Relaxed structures from a DFT study of interstitial H in amorphous Ga-Zn oxide (Ga:Zn = 5:1)

They can include metastable forms and reference structures, such as a clean host or a free molecule. Learned potentials proposed many of the starting structures, and made any amorphous part.

A periodic cell (Ga60HO102Zn12, charge -1), relaxed in r2SCAN:
175
Lattice="12.7669 0 0 0 12.7669 0 0 0 12.7669" pbc="T T T"
O 5.445 11.499 0.016
O 10.935 3.895 0.128
O 0.755 5.123 0.079
Ga 3.7 7.016 0.122
O 12.235 12.09 0.111
O 0.568 2.13 0.33
O 12.014 9.167 0.299
O 7.551 0.49 0.35
Ga 5.909 9.776 0.367
Ga 11.812 1.041 0.593
Ga 1.22 8.93 0.57
Ga 7.103 2.263 0.655
Ga 1.266 11.739 0.718
O 2.704 0.197 0.775
Zn 10.937 10.812 0.849
O 5.879 3.96 1.041
O 10.551 6.516 0.983
O 4.649 8.529 0.956
O 2.832 3.054 1.22
O 7.588 9.752 1.178
Zn 4.477 12.524 1.348
O 8.073 5.983 1.376
Zn 8.298 11.805 1.413
O 3.043 6.009 1.529
Ga 1.771 1.552 1.709
Ga 11.487 7.983 1.747
Ga 1.101 5.799 1.845
O 0.578 7.576 1.778
Ga 4.501 3.038 1.927
Ga 11.194 3.61 1.923
O 1.647 10.245 1.898
O 0.606 0.09 2.2
O 5.251 1.387 2.17
O 11.104 1.784 2.187
O 10.167 9.355 2.218
Ga 6.665 5.23 2.275
O 7.896 2.243 2.388
O 0.001 4.264 2.541
O 10.1 11.943 2.621
Ga 9.656 6.148 2.655
Ga 8.182 8.879 2.735
Ga 4.894 8.199 2.78
O 5.336 6.416 2.853
O 9.857 4.338 2.966
O 4.4 11.292 2.965
O 7.176 12.11 3.031
Ga 6.765 1.095 3.288
Ga 3.658 5.622 3.34
Ga 2.789 10.438 3.329
O 11.255 7.095 3.385
O 6.331 9.123 3.385
Ga 10.447 0.731 3.608
O 1.614 2.017 3.613
O 4.311 3.881 3.571
O 1.768 5.48 3.615
O 8.523 7.245 3.635
O 3.4 8.716 3.735
O 7.012 4.299 3.829
Ga 10.309 10.501 3.829
Ga 6.024 10.899 3.763
Ga 8.618 3.273 3.939
Ga 0.888 0.304 3.98
Ga 0.735 3.618 4.167
O 8.715 9.642 4.439
O 9.127 1.529 4.613
O 1.909 11.635 4.562
O 11.97 0.364 4.667
O 11.847 9.822 4.668
Ga 11.954 7.941 4.836
O 6.243 1.766 4.925
Ga 5.555 3.566 4.956
H 11.67 5.544 5.043
O 11.964 2.99 5.136
O 3.672 6.259 5.175
Ga 1.836 6.048 5.434
Ga 8.869 7.977 5.432
O 6.594 11.099 5.508
O 10.069 11.537 5.477
O 9.156 3.988 5.618
O 0.732 7.467 5.668
Zn 3.764 8.362 5.682
O 1.56 4.248 5.793
Ga 10.94 4.409 5.8
O 3.804 10.341 6.016
O 10.604 7.707 6.098
Ga 8.418 11.009 6.145
O 4.175 2.568 6.25
Ga 12.054 1.439 6.253
Ga 11.731 10.907 6.321
Ga 2.205 11.147 6.362
O 6.122 4.462 6.464
O 7.861 6.948 6.513
Zn 5.137 6.071 6.604
O 5.418 7.969 6.56
Ga 5.601 1.455 6.702
Zn 8.736 1.484 6.735
O 1.145 1.627 6.728
Zn 8.021 5.061 6.7
Ga 2.452 2.938 6.79
O 0.77 10.089 6.805
Ga 5.34 10.882 6.813
O 8.461 9.367 7.082
O 12.288 12.48 7.197
O 2.707 7.834 7.3
O 10.582 1.842 7.36
O 8.193 12.346 7.435
O 5.121 12.615 7.441
O 7.033 2.074 7.646
O 10.9 5.053 7.565
Ga 6.896 8.294 7.56
Ga 0.995 8.434 7.603
Ga 11.056 6.872 7.716
O 2.526 12.318 7.718
O 11.006 10.223 7.892
O 6.049 10.007 8.242
Ga 0.953 0.319 8.28
O 12.653 7.272 8.393
O 2.467 3.695 8.459
O 4.586 5.856 8.49
Zn 6.586 3.678 8.615
O 8.16 4.798 8.684
Ga 9.588 9.349 8.732
Ga 3.546 7.357 8.833
O 9.774 7.483 8.937
Ga 4.014 12.49 8.966
Ga 11.012 1.46 9.132
Ga 7.593 11.93 9.11
O 7.07 7.522 9.227
O 0.089 1.615 9.293
Zn 10.642 4.354 9.291
Ga 11.691 11.116 9.404
Zn 0.983 3.304 9.584
Ga 3.581 4.692 9.556
O 1.519 8.823 9.581
O 0.655 11.631 9.604
O 3.484 1.232 9.711
Ga 8.462 6.304 9.668
O 8.425 10.38 9.725
O 3.569 10.898 9.826
O 2.454 6.195 9.892
O 10.622 12.565 9.853
O 9.979 2.707 9.987
O 4.508 8.338 10.022
Ga 5.258 10.06 9.963
O 5.855 11.927 10.009
O 5.242 3.768 10.134
O 12.379 4.347 10.308
O 10.97 9.712 10.32
Ga 1.866 10.452 10.353
O 7.967 0.318 10.534
Ga 1.186 7.287 10.588
Ga 6.003 7.411 10.774
Ga 4.254 2.306 10.899
O 2.776 3.509 11.131
O 9.92 5.411 11.086
O 7.462 6.208 11.334
O 12.288 7.015 11.313
O 6.397 9.242 11.408
Ga 9.54 12.706 11.394
Ga 11.151 8.428 11.536
Zn 8.428 9.742 11.595
Ga 6.394 0.035 11.686
Ga 9.674 3.069 11.766
Zn 6.292 4.616 11.783
Ga 11.838 5.224 11.828
O 4.944 6.235 11.821
O 9.387 8.108 11.924
O 5.456 1.63 12.083
O 7.914 3.372 12.19
O 2.168 7.778 12.203
O 1.62 10.432 12.156
O 10.29 1.339 12.318
Ga 9.001 6.365 12.516
O 9.374 11.242 12.5
Ga 1.667 3.571 12.585

A periodic cell (Ga60HO102Zn12, charge -1), relaxed in HSE06:
175
Lattice="12.7669 0 0 0 12.7669 0 0 0 12.7669" pbc="T T T"
O 5.464 11.506 0.019
O 0.792 5.124 0.127
Ga 3.738 7.034 0.143
O 12.235 12.124 0.13
O 11.005 3.861 0.181
O 7.554 0.506 0.331
O 0.58 2.127 0.348
O 12.014 9.171 0.31
Ga 5.929 9.784 0.36
Ga 11.796 1.083 0.559
Ga 7.14 2.281 0.637
Ga 1.222 8.941 0.589
Ga 1.264 11.746 0.715
O 2.702 0.196 0.759
Zn 10.942 10.831 0.85
O 5.891 3.958 1.038
O 10.56 6.522 0.986
O 4.679 8.542 0.964
O 2.839 3.039 1.234
O 7.61 9.757 1.158
O 8.082 5.965 1.344
Zn 4.469 12.519 1.346
Zn 8.293 11.818 1.407
O 3.074 6.024 1.533
Ga 1.775 1.534 1.719
O 0.576 7.584 1.784
Ga 11.486 7.985 1.755
Ga 4.513 3.041 1.918
Ga 1.129 5.819 1.865
O 1.673 10.252 1.892
Ga 11.217 3.597 1.97
O 0.642 0.067 2.216
O 5.238 1.387 2.165
O 11.116 1.769 2.192
O 10.171 9.356 2.226
Ga 6.677 5.23 2.267
O 7.889 2.247 2.378
O 0.014 4.263 2.59
Ga 9.66 6.142 2.635
O 10.097 11.931 2.635
Ga 8.202 8.89 2.717
Ga 4.917 8.207 2.786
O 5.357 6.425 2.856
O 9.858 4.338 2.969
O 4.401 11.304 2.978
O 7.169 12.124 3.021
Ga 6.75 1.105 3.267
Ga 3.678 5.636 3.341
O 6.351 9.149 3.349
Ga 2.799 10.441 3.335
O 11.253 7.096 3.389
Ga 10.449 0.722 3.604
O 1.608 1.994 3.625
O 4.328 3.895 3.555
O 1.797 5.509 3.599
O 8.524 7.245 3.6
O 3.421 8.726 3.727
O 7.022 4.294 3.817
Ga 10.307 10.494 3.842
Ga 6.031 10.91 3.756
Ga 8.623 3.269 3.934
Ga 0.885 0.282 3.988
Ga 0.72 3.574 4.185
O 8.716 9.626 4.437
O 9.129 1.529 4.598
O 1.899 11.614 4.572
O 11.967 0.367 4.664
O 11.836 9.81 4.684
Ga 11.95 7.93 4.844
O 6.223 1.764 4.906
Ga 5.553 3.561 4.939
H 11.646 5.538 5.059
O 11.955 2.982 5.167
O 3.654 6.264 5.177
Ga 1.823 6.032 5.404
Ga 8.86 7.96 5.398
O 6.591 11.099 5.502
O 10.06 11.517 5.486
O 9.15 3.975 5.62
O 0.722 7.44 5.678
Zn 3.75 8.368 5.686
O 1.566 4.233 5.763
Ga 10.927 4.395 5.825
O 3.789 10.345 6.013
O 10.585 7.705 6.087
O 4.155 2.558 6.237
Ga 8.41 11.005 6.155
Ga 12.048 1.419 6.26
Ga 11.715 10.885 6.338
O 6.085 4.471 6.437
O 5.458 7.978 6.444
Ga 2.185 11.126 6.369
O 7.88 6.951 6.514
Zn 5.108 6.09 6.592
Ga 5.574 1.446 6.677
Zn 8.728 1.48 6.738
O 1.135 1.618 6.738
Zn 7.982 5.053 6.658
Ga 2.438 2.926 6.787
O 0.754 10.067 6.815
Ga 5.324 10.891 6.794
O 8.442 9.373 7.089
O 12.292 12.461 7.179
O 2.712 7.871 7.325
O 10.579 1.806 7.366
O 8.171 12.339 7.44
O 5.09 12.614 7.425
Ga 6.871 8.316 7.515
O 7.003 2.068 7.615
O 10.891 5.055 7.585
Ga 0.985 8.416 7.609
Ga 11.022 6.875 7.7
O 2.502 12.291 7.727
O 10.974 10.238 7.912
O 5.997 9.992 8.221
Ga 0.932 0.291 8.279
O 2.458 3.698 8.446
O 12.598 7.307 8.385
O 4.553 5.894 8.467
Zn 6.548 3.659 8.591
O 8.088 4.798 8.642
Ga 9.565 9.341 8.732
Ga 3.516 7.381 8.869
O 9.736 7.466 8.935
Ga 3.996 12.482 8.957
Ga 11.008 1.461 9.141
Ga 7.594 11.924 9.119
O 6.999 7.542 9.182
O 0.088 1.588 9.297
Zn 10.804 4.386 9.339
Ga 11.656 11.111 9.433
Ga 3.576 4.702 9.509
Ga 8.365 6.323 9.553
O 1.534 8.79 9.611
O 0.63 11.597 9.6
O 3.496 1.236 9.688
Zn 1.048 3.224 9.661
O 8.411 10.369 9.727
O 3.557 10.909 9.847
O 2.47 6.189 9.93
O 10.611 12.576 9.875
O 10.035 2.754 9.978
O 4.495 8.35 10.049
Ga 5.248 10.066 9.956
O 5.853 11.919 9.999
O 5.205 3.787 10.119
O 10.955 9.689 10.325
O 12.478 4.346 10.38
Ga 1.855 10.439 10.356
O 7.953 0.321 10.527
Ga 1.219 7.278 10.657
Ga 6.008 7.439 10.777
Ga 4.241 2.311 10.885
O 2.735 3.466 11.129
O 9.98 5.306 11.174
O 7.502 6.219 11.266
O 12.308 7.005 11.339
O 6.404 9.25 11.402
Ga 9.518 12.755 11.412
Ga 11.17 8.418 11.548
Zn 8.461 9.745 11.605
Ga 6.383 0.047 11.677
Ga 9.708 3.179 11.747
Zn 6.314 4.633 11.77
Ga 11.879 5.209 11.893
O 4.997 6.266 11.852
O 9.408 8.095 11.925
O 5.457 1.645 12.052
O 7.928 3.395 12.176
O 2.194 7.788 12.242
O 1.591 10.431 12.156
O 10.28 1.394 12.298
Ga 9.02 6.352 12.487
O 9.383 11.272 12.498
Ga 1.678 3.564 12.615

A periodic cell (Ga60HO102Zn12, charge -1), relaxed in r2SCAN:
175
Lattice="12.7669 0 0 0 12.7669 0 0 0 12.7669" pbc="T T T"
O 5.497 11.517 0.053
O 12.26 12.18 0.101
O 7.69 0.477 0.212
O 11.042 3.897 0.241
O 0.842 5.22 0.228
Ga 3.763 7.024 0.171
O 0.589 2.19 0.335
O 12.034 9.204 0.275
Ga 5.928 9.772 0.336
Ga 11.798 1.146 0.502
Ga 1.245 8.977 0.547
O 2.735 0.266 0.649
Ga 7.17 2.252 0.584
Ga 1.309 11.795 0.634
Zn 10.973 10.865 0.818
O 10.636 6.518 0.887
O 5.915 3.977 1.02
O 4.667 8.554 0.967
O 7.622 9.737 1.11
O 2.855 3.092 1.224
O 8.135 5.936 1.282
Zn 4.45 12.539 1.332
Zn 8.307 11.761 1.373
O 3.079 6.087 1.605
Ga 1.801 1.585 1.693
Ga 11.512 7.993 1.734
O 0.607 7.658 1.792
O 1.742 10.3 1.816
Ga 4.535 3.071 1.901
Ga 11.263 3.592 2.029
Ga 1.137 5.885 1.986
O 0.749 0.082 2.194
O 5.232 1.395 2.16
O 11.14 1.761 2.174
Ga 6.711 5.254 2.241
O 10.187 9.318 2.199
O 7.911 2.196 2.34
Ga 9.682 6.117 2.584
O 10.116 11.89 2.585
O 0.03 4.324 2.659
Ga 8.2 8.864 2.662
Ga 4.892 8.201 2.786
O 5.386 6.428 2.856
O 9.859 4.32 2.974
O 4.41 11.338 2.968
O 7.187 12.108 2.976
Ga 6.745 1.087 3.241
O 11.27 6.965 3.302
O 6.341 9.134 3.334
Ga 2.798 10.481 3.313
Ga 3.686 5.651 3.392
O 8.46 7.201 3.5
Ga 10.443 0.688 3.553
O 1.608 2.078 3.623
O 4.319 3.896 3.557
O 1.806 5.584 3.731
Ga 6.04 10.902 3.728
O 7.033 4.274 3.78
O 3.419 8.768 3.76
Ga 10.32 10.45 3.833
Ga 8.628 3.257 3.915
Ga 0.945 0.337 3.968
Ga 0.799 3.702 4.261
O 8.696 9.589 4.383
O 11.992 0.445 4.559
O 9.176 1.537 4.603
O 1.93 11.647 4.567
O 11.746 9.636 4.729
O 6.271 1.731 4.904
Ga 5.559 3.522 4.908
Ga 11.712 7.775 4.88
O 11.988 3.114 5.245
O 3.756 6.348 5.175
Ga 8.687 7.898 5.335
O 10.087 11.497 5.426
O 6.596 11.03 5.482
Ga 1.905 6.143 5.647
O 9.062 3.97 5.654
Zn 3.677 8.4 5.722
O 10.254 7.035 5.836
O 0.376 7.148 5.796
O 1.67 4.299 5.855
O 3.789 10.339 6.089
Ga 8.467 10.945 6.133
Ga 12.146 1.369 6.173
O 4.189 2.549 6.212
O 7.345 7.036 6.249
Ga 10.694 3.753 6.384
O 6.114 4.427 6.393
Ga 2.177 11.171 6.383
Zn 5.223 6.087 6.524
Ga 11.716 10.67 6.49
Zn 7.94 5.192 6.572
Zn 8.639 1.357 6.681
Ga 5.603 1.461 6.698
O 1.193 1.637 6.674
Ga 2.492 2.936 6.813
O 0.83 10.039 6.808
Ga 5.335 10.968 6.791
O 8.496 9.243 7
O 12.399 12.449 7.021
O 5.019 7.985 7.092
O 2.402 7.532 7.187
O 10.604 1.957 7.271
O 11.555 8.698 7.403
O 8.086 12.297 7.374
O 5.084 12.654 7.463
O 7.031 2.084 7.629
Ga 11.092 6.87 7.582
Ga 0.68 8.32 7.625
Ga 6.806 8.377 7.568
O 11.086 4.989 7.654
O 2.519 12.356 7.733
O 10.588 10.908 7.985
Ga 0.916 0.31 8.239
O 6.123 10.111 8.221
O 4.637 5.703 8.412
H 12.688 6.795 8.364
O 2.524 3.597 8.517
Zn 6.515 3.738 8.513
O 8.079 4.866 8.514
Ga 3.702 7.31 8.547
Ga 9.814 9.305 8.611
O 9.801 7.373 8.888
Ga 3.976 12.47 9.008
Ga 7.566 11.744 9.065
Ga 10.988 1.593 9.159
O 0.067 1.661 9.202
O 7.027 7.541 9.176
Zn 11.039 4.569 9.499
Ga 8.401 6.322 9.524
O 1.272 8.743 9.515
Ga 11.53 11.305 9.527
Ga 3.605 4.682 9.564
O 8.479 10.237 9.647
O 0.558 11.668 9.57
Zn 1.095 3.212 9.712
O 3.462 10.805 9.722
O 2.547 6.221 9.808
O 3.468 1.164 9.863
O 10.081 2.934 9.943
O 4.471 8.281 9.928
Ga 5.168 10.013 9.923
O 10.585 0.023 10.022
O 5.757 11.856 10.016
O 5.266 3.752 10.155
O 11.107 9.647 10.175
Ga 1.73 10.403 10.236
O 7.878 0.229 10.434
O 12.635 4.353 10.592
Ga 1.347 7.254 10.659
Ga 5.991 7.414 10.74
Ga 4.282 2.311 10.949
O 2.81 3.533 11.175
O 10.041 5.32 11.184
O 7.528 6.207 11.235
O 12.372 7.021 11.276
O 6.354 9.231 11.368
Ga 9.36 0.104 11.509
Ga 11.234 8.449 11.496
Zn 8.478 9.743 11.515
Ga 6.365 0.002 11.636
Ga 9.749 3.287 11.749
Zn 6.346 4.618 11.754
O 5.012 6.256 11.86
O 9.459 8.124 11.862
O 5.525 1.63 12.108
O 7.948 3.399 12.143
Ga 11.92 5.31 12.066
O 1.57 10.441 12.065
O 2.254 7.816 12.219
O 10.253 1.496 12.306
Ga 9.046 6.395 12.441
O 9.416 11.259 12.444
Ga 1.672 3.647 12.611

A periodic cell (Ga60HO102Zn12, charge -1), relaxed in HSE06:
175
Lattice="12.7669 0 0 0 12.7669 0 0 0 12.7669" pbc="T T T"
O 5.512 11.521 0.054
O 12.262 12.182 0.125
O 7.693 0.485 0.207
O 11.054 3.895 0.243
O 0.844 5.201 0.238
Ga 3.77 7.038 0.176
O 0.594 2.183 0.343
O 12.031 9.194 0.276
Ga 5.937 9.776 0.334
Ga 11.801 1.147 0.506
Ga 7.181 2.256 0.578
Ga 1.239 8.975 0.55
Ga 1.308 11.788 0.643
O 2.73 0.255 0.662
Zn 10.972 10.861 0.822
O 10.621 6.527 0.901
O 5.916 3.98 1.018
O 4.679 8.562 0.971
O 7.626 9.739 1.11
O 2.861 3.077 1.226
O 8.128 5.936 1.277
Zn 4.453 12.533 1.334
Zn 8.305 11.772 1.377
O 3.082 6.097 1.602
Ga 1.802 1.574 1.698
Ga 11.507 7.993 1.737
O 0.599 7.652 1.786
O 1.747 10.293 1.817
Ga 4.54 3.073 1.896
Ga 11.266 3.595 2.028
Ga 1.14 5.886 1.985
O 0.757 0.075 2.204
O 5.229 1.399 2.154
O 11.139 1.765 2.173
Ga 6.71 5.255 2.238
O 10.194 9.328 2.206
O 7.899 2.202 2.337
Ga 9.681 6.12 2.581
O 10.111 11.894 2.603
O 0.025 4.324 2.673
Ga 8.209 8.873 2.66
Ga 4.903 8.207 2.787
O 5.385 6.432 2.851
O 9.857 4.323 2.962
O 4.411 11.339 2.976
O 7.175 12.119 2.976
Ga 6.736 1.095 3.233
O 11.263 6.977 3.308
O 6.347 9.146 3.322
Ga 2.803 10.482 3.313
Ga 3.686 5.655 3.385
O 4.331 3.906 3.545
O 8.465 7.209 3.49
Ga 10.447 0.695 3.554
O 1.602 2.069 3.623
O 1.811 5.58 3.719
Ga 6.043 10.906 3.729
O 7.037 4.272 3.771
O 3.436 8.778 3.76
Ga 10.316 10.453 3.845
Ga 8.633 3.264 3.911
Ga 0.942 0.332 3.974
Ga 0.79 3.686 4.261
O 8.699 9.583 4.384
O 11.992 0.455 4.563
O 9.178 1.548 4.596
O 1.934 11.647 4.568
O 11.74 9.639 4.737
O 6.253 1.732 4.894
Ga 5.562 3.522 4.896
Ga 11.717 7.78 4.883
O 3.74 6.351 5.167
O 11.992 3.113 5.265
Ga 8.689 7.897 5.326
O 10.079 11.485 5.439
O 6.597 11.029 5.482
O 9.073 3.983 5.644
Ga 1.896 6.135 5.626
Zn 3.669 8.403 5.728
O 1.671 4.293 5.839
O 10.258 7.056 5.838
O 0.385 7.151 5.787
O 3.79 10.343 6.095
Ga 8.464 10.941 6.147
Ga 12.144 1.368 6.181
O 4.178 2.552 6.207
O 7.355 7.042 6.246
Ga 10.692 3.754 6.389
O 6.105 4.432 6.375
Ga 2.18 11.169 6.381
Zn 5.202 6.083 6.517
Ga 11.714 10.658 6.497
Zn 7.929 5.188 6.562
Zn 8.635 1.351 6.689
Ga 5.584 1.463 6.686
O 1.191 1.626 6.673
Ga 2.482 2.932 6.808
O 0.832 10.043 6.806
Ga 5.337 10.973 6.788
O 8.487 9.245 7.006
O 12.384 12.446 7.026
O 5.022 7.98 7.084
O 2.403 7.54 7.191
O 10.602 1.959 7.278
O 11.572 8.695 7.406
O 8.079 12.29 7.385
O 5.067 12.656 7.452
O 7.013 2.083 7.612
Ga 11.09 6.877 7.579
Ga 0.689 8.324 7.625
Ga 6.801 8.375 7.561
O 11.075 4.997 7.652
O 2.507 12.342 7.742
O 10.589 10.889 7.992
Ga 0.902 0.29 8.238
O 6.11 10.108 8.215
O 4.617 5.701 8.396
H 12.692 6.788 8.362
O 2.517 3.592 8.51
Zn 6.516 3.732 8.513
O 8.066 4.874 8.508
Ga 3.702 7.31 8.544
Ga 9.8 9.303 8.619
O 9.793 7.374 8.88
Ga 3.972 12.467 9.005
Ga 7.564 11.739 9.074
O 0.067 1.646 9.197
Ga 10.991 1.588 9.164
O 7.015 7.543 9.171
Zn 11.044 4.57 9.499
Ga 3.594 4.681 9.547
Ga 8.384 6.332 9.509
O 1.275 8.746 9.521
Ga 11.523 11.293 9.532
O 0.548 11.653 9.571
Zn 1.105 3.184 9.725
O 8.47 10.232 9.651
O 3.464 10.814 9.741
O 2.556 6.224 9.819
O 3.49 1.163 9.86
O 10.094 2.931 9.949
O 4.475 8.284 9.916
Ga 5.167 10.015 9.917
O 10.586 0.018 10.02
O 5.764 11.854 10.01
O 5.253 3.764 10.153
O 11.094 9.641 10.185
Ga 1.731 10.405 10.245
O 7.882 0.217 10.44
O 12.642 4.344 10.585
Ga 1.358 7.261 10.662
Ga 5.991 7.427 10.741
Ga 4.286 2.317 10.942
O 2.798 3.514 11.175
O 10.058 5.316 11.199
O 7.538 6.213 11.223
O 12.386 7.015 11.283
O 6.346 9.235 11.367
Ga 9.364 0.107 11.512
Ga 11.24 8.436 11.497
Zn 8.496 9.742 11.521
Ga 6.367 0.007 11.634
Ga 9.76 3.29 11.751
Zn 6.353 4.63 11.757
O 5.026 6.281 11.871
O 9.468 8.116 11.862
O 5.536 1.638 12.092
O 7.961 3.404 12.146
Ga 11.937 5.294 12.052
O 1.56 10.44 12.071
O 2.256 7.82 12.227
O 10.264 1.496 12.301
Ga 9.051 6.391 12.441
O 9.419 11.267 12.448
Ga 1.682 3.636 12.623

A periodic cell (Ga60HO102Zn12, charge -1), relaxed in r2SCAN:
175
Lattice="12.7669 0 0 0 12.7669 0 0 0 12.7669" pbc="T T T"
O 5.503 11.493 0.131
O 11.031 3.868 0.235
O 12.278 12.217 0.206
O 7.632 0.508 0.272
O 0.817 5.22 0.252
Ga 3.789 7.065 0.271
O 12.034 9.186 0.283
O 0.577 2.206 0.377
Ga 5.923 9.732 0.428
Ga 11.78 1.185 0.508
O 2.727 0.296 0.635
Ga 7.181 2.283 0.592
Ga 1.248 9.003 0.561
Ga 1.314 11.829 0.682
Zn 11.001 10.867 0.804
O 10.65 6.521 0.913
O 7.744 9.726 0.921
O 5.933 3.903 1.005
O 4.674 8.536 1.094
O 2.848 3.106 1.229
O 8.158 5.91 1.277
Zn 8.306 11.821 1.378
Zn 4.396 12.482 1.377
O 3.046 6.052 1.626
Ga 1.806 1.608 1.722
Ga 11.527 7.998 1.737
O 1.687 10.339 1.835
Ga 4.524 3.049 1.904
O 0.637 7.703 1.888
Ga 11.249 3.615 2.029
Ga 1.128 5.891 2.002
O 5.149 1.358 2.216
O 11.128 1.78 2.19
Ga 6.722 5.208 2.209
O 10.216 9.371 2.214
O 0.854 0.106 2.321
O 7.898 2.194 2.369
Ga 9.675 6.129 2.577
Ga 8.279 8.925 2.572
O 10.078 11.947 2.629
O 12.742 4.395 2.681
O 5.424 6.361 2.768
O 9.842 4.335 2.974
Ga 4.963 8.187 3.013
O 6.471 9.274 3.034
O 7.132 12.11 2.985
O 4.272 11.277 3.056
Ga 6.697 1.089 3.234
O 11.251 7.021 3.339
Ga 3.705 5.661 3.383
Ga 2.573 10.605 3.43
O 4.297 3.885 3.55
O 8.502 7.271 3.484
Ga 10.435 0.737 3.591
O 1.585 2.208 3.653
H 1.69 8.462 3.656
Ga 5.968 10.897 3.714
O 7.016 4.264 3.785
O 1.779 5.609 3.767
Ga 10.283 10.516 3.842
Ga 8.609 3.275 3.922
Ga 0.956 0.509 4.085
Ga 0.785 3.822 4.283
O 2.123 9.031 4.315
O 8.686 9.649 4.409
O 11.969 0.453 4.639
O 9.185 1.593 4.656
O 11.74 9.753 4.744
O 1.873 11.817 4.721
Ga 11.796 7.875 4.844
O 6.255 1.73 4.914
Ga 5.532 3.519 4.894
O 3.737 6.284 5.181
Zn 3.959 8.403 5.248
O 11.973 3.158 5.273
Ga 8.663 7.958 5.31
O 6.518 11 5.481
O 10.024 11.568 5.468
O 9.063 4.093 5.613
Ga 1.91 6.192 5.724
O 0.344 7.183 5.836
O 1.616 4.339 5.918
O 10.334 7.449 5.956
O 3.735 10.26 6.073
Ga 8.374 10.945 6.113
Ga 12.102 1.436 6.222
O 4.137 2.536 6.199
O 7.378 7.057 6.24
Ga 10.649 3.776 6.383
O 6.066 4.414 6.396
Ga 11.673 10.891 6.351
Ga 2.131 11.06 6.413
Zn 5.143 6.058 6.541
Zn 7.864 5.197 6.565
Zn 8.595 1.349 6.691
Ga 5.547 1.451 6.685
O 1.169 1.589 6.661
Ga 2.448 2.944 6.813
Ga 5.246 10.927 6.797
O 0.672 10.049 6.89
O 4.972 7.982 7.001
O 8.364 9.308 7.062
O 2.394 7.415 7.222
O 12.194 12.516 7.196
O 10.555 2.007 7.274
O 8.117 12.284 7.413
O 5.048 12.636 7.456
O 6.98 2.058 7.633
Ga 10.925 6.848 7.606
Ga 6.708 8.379 7.552
O 11.004 5.011 7.666
Ga 0.853 8.346 7.657
O 2.467 12.266 7.761
O 10.828 10.294 7.882
O 6.036 10.12 8.248
Ga 0.903 0.29 8.272
O 4.647 5.713 8.44
O 2.504 3.603 8.514
Zn 6.455 3.717 8.515
O 8.019 4.849 8.502
Ga 3.7 7.326 8.537
O 12.298 7.497 8.494
O 9.608 7.424 8.829
Ga 9.505 9.306 8.752
Ga 3.96 12.484 9.01
Ga 10.985 1.557 9.132
Ga 7.481 11.835 9.099
O 0.062 1.66 9.207
O 6.931 7.562 9.18
Ga 11.559 11.162 9.389
Zn 11.047 4.551 9.506
Ga 8.268 6.316 9.503
Ga 3.58 4.693 9.568
O 1.48 8.796 9.556
O 0.539 11.642 9.593
Zn 1.107 3.197 9.745
O 3.424 1.203 9.799
O 2.54 6.216 9.837
O 8.355 10.326 9.768
O 3.489 10.878 9.825
O 10.54 12.663 9.804
O 10.083 2.904 9.919
O 4.43 8.3 9.916
Ga 5.159 10.03 9.98
O 5.758 11.905 10.053
O 5.229 3.746 10.165
O 10.915 9.719 10.298
Ga 1.77 10.447 10.3
O 7.883 0.288 10.473
O 12.624 4.337 10.601
Ga 1.373 7.296 10.675
Ga 5.915 7.43 10.771
Ga 4.242 2.293 10.948
O 2.765 3.508 11.175
O 10.057 5.309 11.187
O 7.495 6.196 11.232
O 12.412 7.034 11.34
Ga 9.447 0.048 11.385
O 6.267 9.224 11.41
Ga 11.233 8.422 11.479
Ga 6.357 0.01 11.702
Ga 9.75 3.266 11.723
Zn 6.309 4.613 11.744
Zn 8.471 9.752 11.673
O 9.456 8.083 11.845
O 4.985 6.26 11.904
O 5.476 1.625 12.109
O 7.959 3.408 12.134
Ga 11.92 5.305 12.066
O 1.553 10.478 12.107
O 10.297 1.457 12.207
O 2.262 7.826 12.278
Ga 9.035 6.367 12.423
O 9.463 11.329 12.469
Ga 1.663 3.66 12.631
